Relaxed structures from a DFT study of an interstitial N2 molecule in amorphous In-Ga-Zn oxide (In:Ga:Zn = 1:3:2)

They can include metastable forms and reference structures, such as a clean host or a free molecule. Learned potentials proposed many of the starting structures, and made any amorphous part.

A periodic cell (Ga36In12N2O96Zn24), relaxed in r2SCAN:
170
Lattice="12.9185 0 0 0 12.9185 0 0 0 12.9185" pbc="T T T"
O 2.442 2.261 0.054
O 10.73 11.8 0.229
Ga 10.335 4.819 0.279
O 2.099 5.182 0.363
Zn 4.791 8.789 0.46
Zn 6.48 1.301 0.688
O 6.689 3.138 0.663
O 4.725 10.9 0.657
O 7.122 12.351 0.676
Zn 7.427 6.331 0.754
Ga 11.064 1.746 0.896
O 1.348 7.919 0.936
O 11.394 3.563 1.173
O 11.491 8.126 1.241
O 0.593 10.797 1.172
In 2.667 11.312 1.163
O 5.492 5.577 1.395
O 9.171 5.603 1.407
O 8.584 9.818 1.4
Ga 12.103 11.912 1.447
In 9.013 12.051 1.385
O 12.549 0.772 1.468
Zn 1.439 1.584 1.661
O 9.687 1.142 1.937
Ga 5.737 11.986 1.914
Ga 5.624 3.889 2.014
Ga 0.017 7.363 2.092
O 2.56 0.138 2.302
O 4.684 8.381 2.32
Zn 10.28 9.219 2.283
In 2.259 4.77 2.414
O 7.272 7.346 2.375
O 5.932 0.829 2.593
O 0.985 3.16 2.692
O 3.957 3.369 2.715
O 0.11 5.666 2.734
Ga 12.257 3.973 2.793
Ga 5.338 6.758 2.813
Zn 7.092 9.184 2.767
O 11.405 10.829 2.883
O 2.594 10.224 2.957
Zn 8.957 6.491 3.136
Zn 2.834 8.228 3.202
O 5.971 10.743 3.214
O 3.267 6.266 3.406
Zn 0.613 10.291 3.415
O 8.689 11.723 3.424
O 6.691 3.658 3.515
O 0.601 8.348 3.545
Zn 9.978 1.775 3.821
O 9.933 8.074 3.787
Ga 6.691 1.826 3.965
O 11.018 3.522 4.078
Ga 2.403 12.712 4.109
Zn 4.207 10.332 4.164
Ga 10.311 11.592 4.216
Ga 3.721 2.646 4.417
O 5.916 6.328 4.506
O 11.086 0.258 4.582
Zn 7.267 11.216 4.624
O 0.786 11.897 4.582
O 2.332 1.484 4.835
O 8.289 1.629 4.772
O 8.803 5.361 4.752
O 3.919 12.063 4.848
O 7.404 9.186 4.888
Ga 7.014 4.897 4.955
O 3.904 8.652 5.012
Zn 12.903 7.373 5.063
O 5.295 1.923 5.22
Ga 9.191 8.802 5.279
Ga 10.444 4.744 5.413
Zn 3.272 5.742 5.358
O 3.052 3.87 5.611
O 9.951 10.495 5.645
Ga 12.567 12.894 5.632
O 11.699 6.054 5.857
In 5.783 8.066 5.875
O 1.543 6.631 6.072
O 6.723 12.252 6.095
Zn 4.757 0.123 6.212
O 12.618 8.892 6.354
Zn 8.031 0.808 6.503
O 12.736 1.518 6.525
O 6.288 4.288 6.506
In 1.81 2.421 6.712
O 4.26 6.695 6.784
In 2.752 8.176 6.8
O 9.49 7.952 6.853
O 10.321 3.874 7.039
O 2.313 10.231 6.983
Ga 5.467 2.751 7.136
Zn 0.315 5.506 7.145
O 9.758 0.309 7.174
O 6.98 6.948 7.176
O 3.868 1.634 7.336
Ga 0.541 10.184 7.34
O 12.433 11.766 7.295
O 5.488 9.651 7.369
In 10.856 1.98 7.636
Ga 6.407 11.224 7.621
In 10.133 11.254 7.621
In 11.407 7.867 7.688
O 6.847 1.672 7.83
O 0.671 3.781 7.804
In 5.566 5.742 8.084
O 4.857 12.225 8.141
Ga 8.312 7.566 8.216
O 8.079 11.031 8.339
Zn 10.565 5.029 8.609
N 2.549 5.554 8.599
In 3.838 10.376 8.622
O 1.618 1.411 8.736
O 4.955 3.826 8.66
O 12.224 6.298 8.708
O 10.656 9.533 8.692
Zn 0.177 0.069 8.777
Ga 3.38 0.62 8.848
O 3.004 8.452 8.951
O 0.323 9.46 9.1
O 9.192 6.219 9.156
O 11.971 1.562 9.384
O 9.303 2.203 9.393
Ga 0.372 2.929 9.423
O 2.574 11.908 9.427
Ga 7.582 1.615 9.515
N 2.868 5.665 9.639
O 7.752 8.408 9.76
O 5.483 6.806 9.924
O 11.538 4.012 9.98
O 10.282 11.673 10.019
Ga 1.597 8.508 10.098
Ga 11.7 10.184 10.073
Ga 8.461 11.472 10.088
Ga 4.919 3.115 10.319
O 5.222 10.211 10.349
O 7.321 -0.001 10.38
O 3.91 1.558 10.374
Ga 6.018 8.523 10.405
O 12.781 11.797 10.497
Zn 12.694 5.568 10.648
Ga 10.435 2.741 10.722
O 6.723 2.81 10.705
O 1.103 3.912 10.803
Zn 8.308 6.694 10.784
Ga 1.637 11.47 10.931
O 1.092 7.034 11.079
Zn 11.203 12.684 11.398
O 1.851 9.747 11.498
O 4.206 4.187 11.604
O 11.79 9.13 11.593
O 7.896 10.689 11.62
Zn 5.038 6.005 11.686
In 5.965 11.69 11.726
O 7.086 5.592 11.898
O 10.959 1.537 12
O 9.343 3.765 11.979
Ga 3.407 0.994 12.103
Ga 2.412 3.847 12.057
Ga 7.499 3.809 12.059
O 11.428 5.954 12.202
O 9.155 7.76 12.23
O 3.88 7.432 12.314
O 6.426 8.445 12.327
O 2.325 12.444 12.301
Ga 10.962 7.709 12.422
O 5.063 0.484 12.572
Ga 2.185 6.898 12.586
Ga 8.096 9.197 12.631
Zn 0.395 9.343 12.822

A periodic cell (Ga36In12N2O96Zn24), relaxed in HSE06:
170
Lattice="12.9185 0 0 0 12.9185 0 0 0 12.9185" pbc="T T T"
O 2.452 2.251 0.035
O 10.73 11.816 0.243
Ga 10.327 4.82 0.285
O 2.11 5.174 0.361
Zn 4.787 8.778 0.459
Zn 6.449 1.292 0.693
O 6.668 3.132 0.668
O 4.717 10.914 0.673
O 7.13 12.343 0.679
Zn 7.422 6.312 0.769
Ga 11.064 1.745 0.89
O 1.328 7.905 0.916
O 11.38 3.561 1.176
O 11.487 8.115 1.243
O 0.601 10.809 1.159
In 2.668 11.329 1.177
O 5.511 5.577 1.428
O 9.17 5.611 1.411
O 8.603 9.823 1.383
Ga 12.11 11.916 1.448
In 9.016 12.058 1.388
O 12.548 0.774 1.457
Zn 1.439 1.589 1.649
O 9.695 1.132 1.933
Ga 5.757 11.961 1.915
Ga 5.62 3.889 2.029
Ga 0.017 7.358 2.088
O 2.545 0.139 2.312
O 4.646 8.359 2.31
Zn 10.297 9.224 2.284
In 2.257 4.772 2.409
O 7.269 7.367 2.372
O 5.938 0.805 2.596
O 0.988 3.168 2.68
O 3.955 3.372 2.726
O 0.102 5.659 2.71
Ga 12.259 3.97 2.787
Ga 5.367 6.78 2.819
Zn 7.18 9.203 2.792
O 2.591 10.221 2.949
O 11.422 10.832 2.884
Zn 8.951 6.495 3.144
Zn 2.834 8.214 3.215
O 5.988 10.726 3.216
O 3.235 6.247 3.428
Zn 0.624 10.288 3.416
O 8.707 11.684 3.415
O 6.689 3.65 3.522
O 0.595 8.339 3.541
Zn 9.977 1.763 3.82
O 9.899 8.098 3.79
Ga 6.682 1.821 3.962
O 11.022 3.51 4.067
Zn 4.205 10.33 4.147
Ga 2.401 12.718 4.117
Ga 10.323 11.578 4.218
Ga 3.715 2.655 4.429
O 5.938 6.343 4.505
O 11.085 0.242 4.594
Zn 7.274 11.221 4.63
O 0.789 11.903 4.586
O 8.806 5.343 4.747
O 2.337 1.485 4.849
O 8.279 1.601 4.756
O 3.911 12.058 4.848
O 7.414 9.192 4.915
Ga 7.015 4.898 4.954
O 3.917 8.657 5.024
Zn 12.913 7.381 5.08
O 5.291 1.927 5.215
Ga 9.197 8.807 5.305
Ga 10.45 4.725 5.402
Zn 3.238 5.741 5.376
O 3.032 3.866 5.62
Ga 12.569 12.892 5.636
O 9.953 10.5 5.658
O 11.711 6.024 5.819
In 5.785 8.071 5.878
O 1.539 6.657 6.117
O 6.727 12.251 6.102
Zn 4.759 0.126 6.203
O 12.595 8.9 6.357
Zn 8.036 0.813 6.505
O 12.738 1.515 6.525
O 6.285 4.29 6.499
In 1.807 2.422 6.715
O 4.265 6.696 6.782
In 2.775 8.18 6.811
O 9.503 7.947 6.873
O 10.329 3.859 7.03
O 2.305 10.215 6.997
Ga 5.478 2.754 7.143
Zn 0.277 5.498 7.137
O 9.766 0.321 7.187
O 6.974 6.955 7.171
O 3.883 1.642 7.338
Ga 0.536 10.179 7.342
O 12.443 11.767 7.294
O 5.486 9.656 7.377
In 10.868 1.982 7.641
Ga 6.406 11.226 7.624
In 10.128 11.27 7.623
In 11.412 7.9 7.713
O 6.859 1.683 7.835
O 0.669 3.779 7.801
In 5.57 5.748 8.074
O 4.851 12.222 8.134
Ga 8.308 7.543 8.217
O 8.079 11.054 8.342
Zn 10.537 5.021 8.607
N 2.577 5.511 8.593
In 3.839 10.383 8.624
O 1.629 1.412 8.717
O 4.986 3.837 8.662
O 12.179 6.302 8.694
O 10.665 9.566 8.688
Zn 0.186 0.075 8.771
Ga 3.387 0.623 8.839
O 3.003 8.468 8.952
O 0.31 9.442 9.095
O 9.139 6.178 9.158
O 11.984 1.569 9.372
O 9.305 2.206 9.404
Ga 0.371 2.934 9.417
O 2.583 11.912 9.43
Ga 7.586 1.622 9.522
N 2.874 5.679 9.625
O 7.756 8.407 9.748
O 5.501 6.819 9.907
O 11.527 4.012 9.98
O 10.282 11.674 10.035
Ga 1.594 8.507 10.092
Ga 11.702 10.193 10.081
Ga 8.465 11.483 10.09
Ga 4.92 3.115 10.313
O 5.228 10.221 10.347
O 7.329 0.006 10.382
O 3.907 1.563 10.363
Ga 6.029 8.537 10.396
O 12.789 11.797 10.494
Zn 12.68 5.566 10.649
O 6.718 2.808 10.712
Ga 10.422 2.756 10.733
O 1.098 3.906 10.801
Zn 8.291 6.696 10.79
Ga 1.642 11.471 10.93
O 1.095 7.029 11.066
Zn 11.207 12.689 11.403
O 1.84 9.747 11.481
O 4.191 4.194 11.577
O 11.785 9.132 11.594
O 7.886 10.687 11.608
Zn 5.029 6.013 11.652
In 5.973 11.688 11.722
O 7.075 5.586 11.906
O 10.958 1.547 11.996
O 9.329 3.763 11.995
Ga 3.413 0.985 12.085
Ga 2.409 3.841 12.052
Ga 7.485 3.806 12.069
O 11.407 5.958 12.2
O 9.153 7.773 12.219
O 3.87 7.422 12.309
O 6.423 8.462 12.318
O 2.339 12.434 12.299
Ga 10.955 7.713 12.425
O 5.072 0.475 12.536
Ga 2.179 6.888 12.578
Ga 8.094 9.202 12.624
Zn 0.402 9.346 12.817
